Relaxed structures from a DFT study of these cases:
- an O vacancy with added H near the interface of amorphous HfO2 on amorphous InGaZnO4
- an O vacancy near the interface of amorphous HfO2 on amorphous InGaZnO4

They can include metastable forms and reference structures, such as a clean host or a free molecule. Learned potentials proposed many of the starting structures, and made any amorphous part.

A periodic cell (Ga20HHf40In20O159Zn20, charge +1), relaxed in r2SCAN:
260
Lattice="11 0 0 0 11 0 0 0 26.3517" pbc="T T T"
O 7.994 1.08 0.069
O 6.171 8.4 0.116
In 1.796 9.303 0.316
O 5.218 0.115 0.493
O 4.467 5.738 0.47
Ga 0.901 4.362 0.715
O 3.538 8.281 0.722
O 10.339 5.55 0.781
In 9.628 2.192 0.976
Zn 5.287 2.064 1.063
O 0.305 7.909 1.117
O 7.654 9.841 1.537
O 7.224 5.485 1.725
Zn 7.04 7.561 1.684
In 1.893 1.067 1.95
In 4.909 9.637 1.909
In 9.729 9.601 1.905
O 0.778 10.297 1.853
O 0.739 2.866 1.963
O 1.884 5.408 1.951
Zn 7.35 0.656 2.142
O 3.67 2.19 2.188
Ga 9.051 5.539 2.22
In 3.711 6.622 2.312
O 8.874 7.51 2.273
O 6.686 2.47 2.372
Ga 0.74 6.805 2.534
O 9.345 0.811 2.637
O 9.25 3.681 2.669
O 5.422 7.811 2.825
O 3.218 10.49 2.847
Zn 2.998 3.798 2.933
Zn 6.275 4.261 3.002
O 2.056 7.885 3.14
O 5.869 10.932 3.427
O 4.54 4.919 3.467
O 10.492 5.953 3.606
Ga 1.618 9.662 3.619
Zn 4.238 0.987 3.75
In 0.131 3.867 3.822
O 10.411 9.312 3.947
Zn 8.182 2.549 3.979
O 1.216 0.686 4.09
In 9.168 7.648 4.545
In 10.185 0.409 4.637
O 2.018 4.111 4.571
O 7.687 6.078 4.555
In 5.833 7.327 4.842
O 3.714 6.903 4.935
Ga 6.839 10.479 4.908
O 6.729 3.414 5.023
O 7.361 8.766 4.957
O 8.148 0.812 5.224
O 10.163 2.694 5.209
O 3.714 1.824 5.38
O 2.084 9.51 5.446
In 3.699 4.89 5.565
Ga 7.258 4.922 5.935
In 2.006 0.707 6.107
Zn 5.371 2.27 6.117
Ga 3.02 8.086 6.129
O 5.943 0.179 6.37
O 5.662 5.755 6.38
O 9.939 7.562 6.494
O 10.96 10.795 6.514
O 4.775 8.575 6.713
Zn 0.391 8.857 6.806
Ga 10.601 3.119 6.97
Ga 7.691 1.081 7.122
O 0.065 4.838 7.402
O 1.831 7.498 7.382
O 8.297 5.005 7.453
Ga 4.847 10.236 7.533
O 0.974 1.998 7.6
O 3.303 4.553 7.567
Ga 9.756 6.159 7.625
O 6.424 2.368 7.709
O 3.095 10.798 7.712
O 9.151 2.265 7.798
Zn 5.586 7.12 7.801
Zn 1.743 5.666 8.032
O 8.398 10.627 7.991
In 10.316 0.439 8.447
O 7.148 7.514 8.838
O 0.529 9.573 8.865
In 7.746 3.568 8.96
Zn 1.988 2.349 9.163
Ga 2.304 10.079 9.25
O 5.614 10.542 9.161
Ga 4.188 4.628 9.261
O 4.471 6.547 9.283
O 10.161 6.684 9.389
Zn 5.421 1.515 9.538
In 7.535 9.428 9.497
O 3.873 2.79 9.618
O 2.356 5.484 10.036
O 3.567 8.968 9.966
O 6.035 4.597 10.059
Ga 10.857 8.328 10.081
O 2.141 0.564 10.289
O 7.088 2.11 10.31
O 10.002 0.961 10.414
Ga 3.111 7.213 10.544
In 6.245 6.694 10.594
O 8.868 4.095 10.709
O 9.299 8.973 10.793
O 1.224 2.87 10.917
Ga 9.483 5.817 10.895
O 1.348 7.888 11.077
Ga 4.752 10.002 11.1
In 8.14 0.591 11.326
O 6.284 8.827 11.329
Zn 0.577 0.667 11.477
O 4.971 0.811 11.468
Ga 1.601 4.554 11.498
In 3.272 1.985 11.643
Zn 6.723 3.432 11.735
O 8.024 6.518 11.812
O 10.934 5.309 11.933
O 4.473 6.71 11.982
O 3.268 4.042 12.234
In 9.775 3.248 12.448
In 8.451 8.487 12.705
O 3.878 9.474 12.685
O 0.743 10.116 12.729
O 7.818 2.111 12.89
Ga 1.046 8.32 12.933
Ga 4.375 5.186 13.046
O 10.692 1.547 13.104
Zn 5.284 8.264 13.184
O 8.342 10.539 13.247
O 6.091 4.455 13.315
O 1.936 6.639 13.4
O 10.336 7.609 13.408
O 2.509 1.337 13.453
O 0.815 3.867 13.765
Zn 7.515 5.912 13.798
Zn 10.213 10.722 13.755
O 9.178 4.717 13.923
Zn 2.798 10.438 13.897
Hf 0.077 5.769 14.1
O 6.998 7.836 14.097
Hf 7.07 1.119 14.568
Hf 1.081 2.088 14.57
O 1.723 8.735 14.832
O 4.172 5.27 14.909
O 4.592 8.001 15.063
Hf 2.894 7.021 15.197
O 5.809 10.568 15.325
O 5.19 2.034 15.352
O 0.253 0.15 15.489
O 7.515 2.877 15.516
Hf 5.699 3.996 15.579
O 10.241 2.55 15.661
O 1.517 5.633 15.724
O 8.277 0.173 15.782
H 2.066 4.055 15.81
O 7.186 5.443 15.797
O 10.094 5.934 15.942
O 2.848 10.96 15.866
Hf 9.065 4.176 16.017
O 2.183 3.111 16.121
Hf 6.028 8.697 16.174
Hf 4.574 0.52 16.679
Hf 9.752 0.921 16.695
Hf 1.298 9.689 16.68
O 7.773 7.942 16.872
O 2.426 7.764 17.117
O 10.813 8.172 17.186
Hf 0.552 6.282 17.389
O 0.046 4.089 17.564
O 5.629 4.271 17.62
O 4.91 9.687 17.622
Hf 7.046 6.145 17.749
O 5.335 7.227 17.714
O 8.453 4.553 17.903
O 10.566 10.5 17.939
O 5.993 1.145 18.148
Hf 1.847 3.3 18.159
Hf 9.125 8.713 18.24
O 3.532 2.012 18.298
O 2.405 10.183 18.301
O 9.348 1.921 18.401
O 2.217 5.277 18.445
Hf 3.638 8.296 18.753
O 8.132 10.395 18.753
O 1 1.68 18.937
Hf 5.342 2.861 19.085
Hf 9.92 3.764 19.239
O 8.172 7.086 19.18
O 10.706 6.014 19.299
Hf 10.006 0.481 19.738
O 1.659 7.912 19.673
Hf 2.746 0.556 19.777
Hf 6.721 0.339 19.98
O 3.892 6.718 20.148
O 9.981 8.736 20.097
O 7.041 2.453 20.209
Hf 1.682 5.963 20.312
O 4.764 1.18 20.444
O 0.86 3.972 20.355
O 8.684 4.73 20.443
O 3.646 9.685 20.408
O 4.551 3.846 20.675
O 0.801 10.94 20.704
O 9.939 2.3 20.839
Hf 9.351 6.612 20.859
O 8.47 0.223 21.096
Hf 0.717 8.972 21.169
O 2.503 1.958 21.356
O 6.25 9.927 21.457
Hf 7.721 3.582 21.84
Hf 4.554 5.646 21.778
O 0.245 6.927 21.767
Hf 0.651 2.425 21.866
O 8.082 7.768 21.892
O 6.54 5.222 22.1
O 2.488 5.745 22.146
Hf 4.302 2.276 22.337
Hf 4.359 9.297 22.293
O 2.275 8.628 22.508
Hf 8.11 9.72 22.466
O 10.223 9.453 22.665
O 8.936 5.43 22.788
O 5.158 7.411 22.779
O 4.177 0.208 22.862
O 6.3 2.45 22.884
O 4.194 4.195 23.235
O 0.668 0.89 23.425
O 8.806 2.867 23.402
O 0.55 3.51 23.488
Hf 7.294 6.692 23.483
Hf 1.61 6.961 23.519
O 8.618 0.024 24.07
O 7.263 8.73 24.095
O 3.35 2.061 24.3
Hf 10.521 10.456 24.444
Hf 9.724 4.459 24.453
O 4.087 9.246 24.528
O 6.201 0.35 24.614
O 0.148 6.056 24.603
Hf 7.359 2.058 24.69
O 3.078 6.349 24.694
O 5.899 5.879 24.815
O 0.728 8.649 24.91
Hf 4.198 0.231 24.955
Hf 1.29 2.058 25.001
O 8.564 6.359 25.138
Hf 4.049 4.377 25.229
Hf 4.658 7.459 25.459
O 8.246 3.695 25.695
O 5.613 3.097 25.755
Hf 7.36 10.04 25.799
O 10.906 0.802 25.941
O 10.804 3.306 25.887
Hf 10.202 7.301 25.887
O 9.379 9.256 25.932
O 2.312 3.716 26.005
O 2.445 0.371 26.123
Zn 6.844 4.917 26.287

A periodic cell (Ga20HHf40In20O159Zn20, charge +1), relaxed in r2SCAN:
260
Lattice="11 0 0 0 11 0 0 0 26.3517" pbc="T T T"
O 7.901 1.052 0.057
O 6.075 8.402 0.105
In 1.737 9.318 0.249
O 4.395 5.718 0.436
O 5.195 0.09 0.466
Ga 0.878 4.345 0.72
O 3.457 8.273 0.666
In 9.555 2.164 0.91
O 10.38 5.596 0.868
Zn 5.244 2.031 1.005
O 0.222 7.963 1.123
O 7.642 9.79 1.53
Zn 6.986 7.503 1.603
O 7.189 5.434 1.694
In 4.853 9.575 1.828
In 1.889 1.048 1.917
In 9.704 9.562 1.868
O 0.748 10.302 1.851
O 0.751 2.845 1.982
O 1.851 5.372 1.988
Zn 7.279 0.606 2.074
O 3.664 2.16 2.198
Ga 9.007 5.518 2.225
In 3.652 6.604 2.214
O 8.795 7.463 2.305
O 6.636 2.429 2.353
Ga 0.668 6.779 2.484
O 9.233 3.67 2.642
O 9.265 0.863 2.657
O 5.369 7.756 2.79
O 3.206 10.453 2.831
Zn 2.962 3.781 2.902
Zn 6.206 4.215 2.915
O 2.002 7.839 3.129
O 5.852 10.867 3.399
O 4.517 4.888 3.467
O 10.467 5.937 3.637
Ga 1.621 9.624 3.583
Zn 4.235 0.943 3.717
In 0.107 3.85 3.794
Zn 8.158 2.457 3.857
O 10.34 9.294 3.931
O 1.225 0.626 4.098
O 7.664 5.992 4.539
In 9.123 7.607 4.521
In 10.191 0.38 4.601
O 1.998 4.001 4.586
In 5.79 7.189 4.764
Ga 6.835 10.384 4.849
O 6.772 3.274 5.028
O 3.674 6.819 4.954
O 7.293 8.657 4.992
O 8.166 0.682 5.235
O 10.186 2.645 5.194
O 3.737 1.74 5.392
O 2.067 9.441 5.441
In 3.65 4.805 5.559
Ga 7.261 4.812 5.894
In 2.02 0.633 6.093
Zn 5.426 2.169 6.062
Ga 2.994 8.011 6.127
O 5.967 0.087 6.338
O 5.633 5.597 6.328
O 9.911 7.524 6.479
O 10.958 10.746 6.499
O 4.752 8.464 6.725
Zn 0.384 8.805 6.768
Ga 10.62 3.062 6.942
Ga 7.724 0.979 7.088
O 0.061 4.775 7.427
O 8.325 4.895 7.402
O 1.817 7.442 7.406
Ga 4.865 10.139 7.476
O 0.987 1.933 7.605
O 3.269 4.495 7.584
Ga 9.748 6.104 7.587
O 6.448 2.254 7.705
Zn 5.54 6.953 7.735
O 3.134 10.733 7.713
O 9.18 2.168 7.762
Zn 1.73 5.614 8.076
O 8.441 10.597 8.08
In 10.387 0.397 8.437
O 7.185 7.253 8.696
O 0.577 9.541 8.838
In 7.79 3.46 8.926
O 5.727 10.396 9.062
Zn 2.002 2.269 9.168
Ga 4.172 4.521 9.271
O 4.505 6.422 9.275
O 10.233 6.681 9.334
In 7.546 9.178 9.256
Ga 2.36 9.996 9.252
Zn 5.482 1.387 9.429
O 3.912 2.668 9.56
O 3.624 8.893 9.989
O 6.076 4.449 10.061
O 2.376 5.391 10.107
Ga 10.879 8.338 10.068
O 2.143 0.463 10.291
O 7.168 1.934 10.259
O 10.085 0.928 10.408
Ga 3.132 7.136 10.53
O 9.027 3.959 10.57
In 6.316 6.575 10.557
O 9.252 9.03 10.61
Ga 9.611 5.687 10.773
O 1.303 2.745 10.95
O 1.374 7.891 11.067
O 6.473 8.753 11.102
Ga 4.909 9.843 11.076
In 8.302 0.622 11.338
O 5.053 0.672 11.311
Zn 0.633 0.613 11.561
In 3.372 1.826 11.575
Ga 1.661 4.405 11.619
O 8.158 6.4 11.643
Zn 6.684 3.277 11.692
O 10.972 5.218 11.918
O 4.531 6.741 11.896
O 3.442 3.91 12.145
In 9.827 3.217 12.434
In 8.557 8.422 12.547
O 0.275 9.943 12.551
O 4.209 9.412 12.758
O 7.885 2.155 12.872
Ga 4.369 5.235 12.895
Ga 1.048 8.319 12.945
O 8.063 10.482 13.018
O 10.729 1.543 13.209
O 6.099 4.454 13.195
O 2.602 1.016 13.323
O 2.006 6.682 13.432
O 10.375 7.484 13.368
Zn 5.492 8.222 13.43
O 1.132 3.91 13.604
Zn 7.769 5.786 13.729
O 7.19 7.597 13.854
O 9.348 4.587 13.995
Zn 10.292 10.683 13.964
Hf 0.204 5.723 14.125
Zn 3.294 10.339 14.131
Hf 1.385 2.114 14.459
Hf 7.453 0.903 14.58
O 4.216 5.475 14.74
O 1.841 8.861 14.722
Hf 5.671 4.173 15.247
Hf 2.974 7.163 15.249
O 4.712 8.221 15.293
O 8.959 10.824 15.392
O 0.643 0.317 15.516
O 8.388 2.323 15.691
O 7.285 5.124 15.714
O 6.04 10.938 15.689
O 1.623 5.691 15.812
O 2.817 2.583 15.87
O 0.033 2.787 15.938
O 10.164 5.995 15.914
O 3.337 10.727 16.041
Hf 9.192 4.226 16.196
Hf 4.478 1.287 16.548
Hf 9.966 1.139 16.573
Hf 5.831 9.058 16.742
Hf 1.334 9.753 16.703
O 7.523 8.08 16.935
O 2.414 7.868 17.128
O 10.81 8.273 17.105
O 5.058 4.388 17.258
Hf 0.584 6.422 17.43
Hf 1.733 3.329 17.498
H 4.36 5.031 17.474
O 10.884 4.349 17.657
O 10.493 10.614 17.823
O 5.108 7.417 17.872
O 5.848 1.546 18.012
O 8.293 4.631 17.951
Hf 6.853 6.191 18.148
Hf 9.076 8.813 18.128
O 9.33 2.005 18.293
O 3.451 2.307 18.299
O 2.265 10.285 18.349
O 2.147 5.152 18.525
O 5.127 9.945 18.486
O 7.976 10.455 18.533
O 1 1.97 18.683
Hf 3.555 8.521 19.006
Hf 5.224 3.196 19.215
O 8.156 7.233 19.213
Hf 9.841 3.785 19.316
O 10.601 6.149 19.316
O 5.843 5.263 19.593
Hf 6.343 0.258 19.746
Hf 9.705 0.442 19.654
Hf 2.567 0.85 19.7
O 1.682 7.792 19.685
O 10.001 9.009 19.954
O 6.866 2.499 20.183
O 4.587 1.297 20.366
Hf 1.409 5.789 20.361
O 8.627 4.788 20.516
O 0.547 0.186 20.627
O 4.286 7.592 20.63
O 3.034 9.938 20.606
O 0.442 4.056 20.711
O 9.71 2.222 20.773
O 4.183 3.838 20.814
O 8.136 0.174 20.915
Hf 9.286 6.674 20.939
Hf 0.804 9.139 21.048
O 2.294 2.017 21.392
O 6.008 9.932 21.414
Hf 4.678 5.739 21.6
O 0.179 7.035 21.745
Hf 7.567 3.546 21.76
Hf 0.405 2.259 21.89
O 7.938 7.827 21.857
O 2.562 5.942 21.979
O 6.526 5.217 22.249
Hf 4.204 9.236 22.254
Hf 4.143 2.342 22.35
Hf 7.929 9.78 22.391
O 2.106 8.695 22.593
O 10.099 9.555 22.561
O 4.055 0.23 22.838
O 8.967 5.616 22.845
O 6.18 2.44 22.883
O 5.1 7.382 23.073
O 4.164 4.301 23.222
O 8.735 2.893 23.278
O 0.622 0.824 23.45
O 0.429 3.412 23.526
Hf 1.548 6.973 23.461
Hf 7.26 6.725 23.558
O 8.531 0.11 24.005
O 7.257 8.764 24.101
O 3.278 2.119 24.303
Hf 9.7 4.428 24.37
Hf 10.414 10.422 24.379
O 3.987 9.265 24.498
O 6.135 0.315 24.569
Hf 7.324 2 24.596
O 0.108 6.028 24.591
O 2.967 6.345 24.701
Hf 4.137 0.237 24.879
O 5.908 5.843 24.88
O 0.631 8.63 24.883
Hf 1.213 2.061 25.011
Hf 4.008 4.354 25.191
O 8.508 6.35 25.238
Hf 4.598 7.422 25.323
O 8.241 3.617 25.624
O 5.577 3.07 25.735
Hf 7.283 10.024 25.788
O 10.806 0.801 25.919
O 10.751 3.335 25.924
Hf 10.168 7.279 25.866
O 9.311 9.249 25.897
O 2.266 3.692 26.013
O 2.391 0.384 26.112
Zn 6.843 4.825 26.256

A periodic cell (Ga20HHf40In20O159Zn20, charge +3), relaxed in r2SCAN:
260
Lattice="11 0 0 0 11 0 0 0 26.3517" pbc="T T T"
O 7.889 0.968 0.045
O 6.105 8.304 0.095
In 1.768 9.222 0.277
O 5.204 0.011 0.459
O 4.429 5.633 0.459
Ga 0.897 4.286 0.728
O 3.501 8.198 0.693
In 9.525 2.135 0.904
O 10.367 5.509 0.89
Zn 5.28 1.953 1.016
O 0.272 7.875 1.126
O 7.631 9.726 1.538
Zn 7.046 7.498 1.632
O 7.23 5.406 1.725
O 0.79 10.239 1.85
In 1.915 1.003 1.909
In 4.887 9.532 1.86
In 9.731 9.546 1.868
O 0.797 2.811 1.995
O 1.882 5.333 1.979
Zn 7.311 0.548 2.093
O 3.696 2.123 2.183
In 3.691 6.559 2.242
Ga 9.036 5.481 2.301
O 8.866 7.444 2.289
O 6.674 2.386 2.35
Ga 0.721 6.738 2.512
O 9.31 0.777 2.602
O 9.26 3.616 2.68
O 5.421 7.719 2.786
O 3.243 10.419 2.833
Zn 2.989 3.727 2.923
Zn 6.222 4.177 2.906
O 2.047 7.8 3.161
O 5.887 10.839 3.429
O 4.54 4.869 3.467
Ga 1.652 9.595 3.588
Zn 4.271 0.918 3.712
O 10.508 5.906 3.655
In 0.168 3.827 3.791
Zn 8.155 2.454 3.871
O 10.411 9.297 3.931
O 1.276 0.632 4.068
O 7.756 6.024 4.516
In 9.206 7.629 4.528
In 10.242 0.404 4.565
O 2.051 4.031 4.608
In 5.889 7.232 4.757
Ga 6.888 10.418 4.888
O 6.795 3.341 5.014
O 3.783 6.881 4.975
O 7.378 8.696 5.005
O 8.213 0.753 5.206
O 10.293 2.638 5.214
O 3.801 1.757 5.37
O 2.134 9.472 5.443
In 3.729 4.857 5.532
Ga 7.34 4.862 5.884
In 2.079 0.678 6.06
Zn 5.457 2.236 6.077
Ga 3.107 8.081 6.145
O 5.733 5.677 6.335
O 6.053 0.161 6.379
O 10.023 7.572 6.469
O 0.03 10.777 6.452
Zn 0.496 8.843 6.739
O 4.835 8.584 6.757
Ga 10.741 3.113 6.937
Ga 7.775 1.084 7.073
O 8.403 5 7.393
O 1.923 7.501 7.416
O 0.149 4.824 7.46
Ga 4.931 10.253 7.528
O 1.095 1.976 7.612
O 3.382 4.512 7.556
Ga 9.852 6.169 7.586
O 9.257 2.252 7.728
O 6.509 2.369 7.696
Zn 5.67 7.068 7.701
O 3.193 10.829 7.71
Zn 1.84 5.664 8.006
O 8.488 10.689 8.051
In 10.463 0.448 8.339
O 7.242 7.437 8.738
O 0.69 9.642 8.846
In 7.907 3.541 8.88
Zn 2.153 2.33 9.162
Ga 4.309 4.632 9.204
O 4.59 6.545 9.23
O 5.734 10.574 9.153
O 10.274 6.801 9.334
In 7.59 9.357 9.302
Ga 2.454 10.12 9.269
Zn 5.553 1.544 9.532
O 4.018 2.822 9.682
O 6.187 4.585 9.985
O 2.488 5.501 10.008
O 3.708 9.028 10.045
Ga 10.953 8.452 10.055
O 7.312 1.997 10.224
O 2.376 0.599 10.326
O 10.275 1.007 10.28
In 6.347 6.727 10.543
Ga 3.217 7.252 10.474
O 9.064 4.1 10.589
O 9.339 9.188 10.637
Ga 9.657 5.827 10.774
O 1.375 2.877 10.929
O 1.435 7.894 11.024
Ga 4.96 10.043 11.138
O 6.552 8.959 11.178
In 8.566 0.771 11.303
Ga 1.719 4.587 11.433
Zn 0.788 0.744 11.466
O 5.158 0.88 11.529
Zn 6.832 3.496 11.567
O 8.185 6.542 11.616
In 3.418 2.018 11.736
O 0.067 5.344 11.915
O 4.578 6.846 11.874
O 3.298 4.09 12.339
In 9.942 3.432 12.455
In 8.518 8.53 12.516
O 0.622 10.06 12.495
O 8.007 2.346 12.736
O 4.221 9.593 12.814
Ga 4.411 5.366 12.938
Ga 1.127 8.352 12.889
O 10.66 1.562 12.973
O 6.123 4.532 13.145
O 8.369 10.663 13.088
O 10.399 7.655 13.347
O 2.448 1.248 13.447
O 2.053 6.752 13.452
Zn 5.459 8.378 13.511
Zn 7.639 5.91 13.64
Zn 10.286 10.699 13.683
O 0.745 3.91 13.866
O 9.229 4.836 13.922
O 7.161 7.73 13.852
Zn 3.038 10.447 14.036
Hf 0.2 5.876 14.16
Hf 7.122 1.365 14.256
Hf 0.975 2.082 14.544
O 5.239 1.932 14.78
O 4.358 5.642 14.774
O 1.84 8.887 14.781
Hf 5.744 4.136 15.325
Hf 3.038 7.217 15.289
O 0.173 0.134 15.426
O 7.518 2.971 15.352
O 4.717 8.476 15.393
O 10.132 2.486 15.621
O 7.838 0.254 15.721
O 1.631 5.826 15.784
O 10.156 6.004 15.948
O 2.292 2.603 16.044
Hf 9.114 4.255 16.031
O 7.103 5.413 15.966
O 3.112 10.893 15.988
Hf 4.048 1.544 16.423
Hf 9.511 0.85 16.602
Hf 1.252 9.713 16.709
O 4.846 3.57 16.977
O 7.613 8.024 16.954
Hf 5.844 8.835 16.995
O 2.435 7.887 17.187
O 10.818 8.208 17.173
H 6.618 1.192 17.341
O 0.013 4.138 17.441
Hf 0.605 6.36 17.452
O 5.748 1.157 17.767
O 5.187 7.241 17.845
O 10.418 10.532 17.82
Hf 1.839 3.379 17.862
O 8.473 4.516 17.894
Hf 7.011 6.038 18.008
Hf 9.09 8.696 18.219
O 9.212 1.864 18.279
O 3.385 2.039 18.372
O 2.182 10.252 18.36
O 2.153 5.232 18.631
O 7.914 10.352 18.57
O 5.078 9.723 18.675
O 0.902 2.071 18.971
Hf 5.218 3.053 19.124
Hf 3.434 8.408 19.091
Hf 9.925 3.649 19.219
O 5.957 4.888 19.165
O 8.211 7.104 19.227
O 10.576 5.955 19.271
Hf 9.649 0.338 19.721
O 1.54 7.758 19.723
Hf 2.509 0.695 19.799
Hf 6.276 0.025 19.921
O 9.947 9.057 20.018
O 6.827 2.253 20.062
O 4.558 1.114 20.376
O 8.631 4.578 20.449
Hf 1.356 5.78 20.464
O 4.157 7.34 20.617
O 2.983 9.802 20.65
O 0.514 0.112 20.688
O 9.654 2.143 20.775
O 4.262 3.752 20.766
O 0.418 4.021 20.753
O 8.102 0.054 21.002
Hf 9.242 6.439 20.954
Hf 0.711 9.065 21.159
O 2.293 1.955 21.435
O 5.99 9.745 21.49
Hf 7.555 3.342 21.67
Hf 4.574 5.602 21.763
O 0.102 6.949 21.764
Hf 0.384 2.193 21.878
O 7.963 7.681 21.858
O 6.512 5.092 22.117
O 2.47 5.796 22.106
Hf 4.147 9.119 22.339
Hf 4.134 2.224 22.355
Hf 7.98 9.619 22.455
O 2.08 8.575 22.636
O 10.119 9.429 22.621
O 4.034 0.107 22.847
O 6.157 2.302 22.818
O 8.934 5.468 22.835
O 5.075 7.261 23.09
O 8.661 2.799 23.286
O 4.141 4.182 23.252
O 0.596 0.745 23.454
O 0.391 3.32 23.527
Hf 7.247 6.585 23.531
Hf 1.509 6.881 23.572
O 8.54 10.953 24.044
O 7.268 8.61 24.114
O 3.271 2.001 24.292
Hf 9.682 4.306 24.382
Hf 10.426 10.343 24.447
O 6.136 0.202 24.548
O 3.982 9.163 24.52
Hf 7.259 1.928 24.622
O 0.054 5.93 24.627
O 2.96 6.271 24.755
Hf 4.137 0.152 24.903
O 5.891 5.699 24.858
O 0.625 8.524 24.924
Hf 1.214 1.978 25.011
Hf 4.043 4.26 25.247
O 8.476 6.22 25.24
Hf 4.62 7.329 25.373
O 5.571 2.914 25.685
O 8.248 3.507 25.673
Hf 7.291 9.94 25.794
O 10.807 0.731 25.939
O 10.769 3.264 25.933
Hf 10.138 7.179 25.931
O 9.314 9.157 25.943
O 2.283 3.611 26.014
O 2.392 0.297 26.111
Zn 6.984 4.882 26.254
